Relaxed point defects in Hf5BN4 (I4/m)

Each is one defect in a periodic cell, named by the atoms that it adds and removes. Nearby atoms may have rearranged, and its site needn't be the most stable one. Unless it was free, the lattice is the bulk crystal's, which may come from another functional.

P in place of one N atom (B8Hf40N31P), relaxed in r2SCAN:
80
Lattice="-7.2628 7.2628 0 7.2628 0 9.1281 14.5256 14.5256 18.2561" pbc="T T T"
N -1.462 4.364 2.307
Hf -5.079 7.967 2.3
Hf 1.464 2.908 4.578
B 3.631 3.631 4.563
N 0.739 5.072 4.617
N -2.19 6.531 4.565
Hf -0.007 7.278 4.573
Hf -2.917 8.722 4.565
N 4.372 1.442 6.845
Hf 3.63 3.633 6.841
Hf 0.715 5.087 6.848
N 2.9 5.82 6.848
B 0.009 7.265 6.848
Hf 2.184 7.967 6.83
Hf -0.705 9.439 6.844
N -1.462 11.626 6.823
N 6.513 2.171 9.129
Hf 5.719 4.303 9.129
Hf 2.914 5.807 9.129
N 5.047 6.542 9.129
N 2.218 7.963 9.129
Hf 4.346 8.722 9.129
Hf 1.49 10.049 9.129
P 0.746 12.353 9.129
N 8.716 2.87 11.434
Hf 5.087 6.555 11.414
B 7.262 7.276 11.428
N 4.369 8.703 11.414
Hf 6.548 9.451 11.426
Hf 3.633 10.899 11.414
N 5.826 11.636 11.411
N 2.922 13.099 11.434
Hf 2.183 15.24 11.416
Hf 7.97 5.082 11.552
N 8.002 12.335 13.642
Hf 10.195 5.812 13.7
N 9.46 8 13.693
N 6.526 9.458 13.695
Hf 8.727 10.17 13.681
B 10.893 10.894 13.695
Hf 5.801 11.602 13.684
N 5.073 13.793 13.693
Hf 4.346 15.985 13.693
Hf 7.97 12.345 15.834
Hf 12.35 6.555 15.973
N 11.632 8.703 15.972
N 8.716 10.133 15.952
Hf 10.895 10.899 15.972
N 10.184 13.099 15.952
B 7.262 14.538 15.959
Hf 9.445 15.24 15.971
Hf 6.548 16.714 15.961
N 5.826 18.899 15.975
Hf 14.49 7.392 18.257
N 13.778 9.49 18.257
B 10.907 10.891 18.257
Hf 13.082 11.606 18.257
Hf 10.316 13.124 18.257
N 12.389 13.808 18.257
Hf 14.523 14.513 18.257
N 9.465 15.293 18.257
Hf 11.611 15.986 18.257
Hf 8.711 17.451 18.257
B 10.862 18.147 18.257
N 8.001 19.596 18.257
N 15.963 10.16 20.536
Hf 15.24 12.35 20.538
B 14.534 14.528 20.538
N 11.635 15.967 20.542
Hf 13.82 16.702 20.542
Hf 10.893 18.158 20.545
N 10.163 20.346 20.538
Hf 12.361 13.82 20.553
Hf 17.458 13.075 22.814
Hf 14.519 14.541 22.814
N 16.723 15.263 22.822
N 13.789 16.72 22.82
Hf 13.064 18.865 22.83
Hf 19.623 13.82 25.09
N 15.963 17.423 25.106
